Relaxed crystal structures

Y3GeO7 (C2221), relaxed in r2SCAN:
{"group": "C222_1", "cell": {"a": 7.468, "b": 10.108, "c": 7.345}, "sites": [["Y", "4a", 0.0271, 0, 0], ["Y", "8c", 0.2289, 0.272, 0.7549], ["Ge", "4a", 0.4863, 0, 0], ["O", "4b", 0, 0.134, 0.25], ["O", "4b", 0, 0.5609, 0.25], ["O", "4b", 0, 0.8625, 0.25], ["O", "8c", 0.189, 0.3874, 0.0317], ["O", "8c", 0.1964, 0.3749, 0.4744]]}

NaV3O7 (Pnma), relaxed in r2SCANh:
{"group": "Pnma", "cell": {"a": 10.055, "b": 10.398, "c": 5.257}, "sites": [["Na", "4c", 0.4227, 0.25, 0.2194], ["V", "4c", 0.2031, 0.25, 0.7338], ["V", "8d", 0.1893, 0.0204, 0.2388], ["O", "4c", 0.0452, 0.25, 0.7237], ["O", "8d", 0.0359, 0.0528, 0.2466], ["O", "8d", 0.2695, 0.1176, 0.5006], ["O", "8d", 0.2655, 0.1179, 0.973]]}
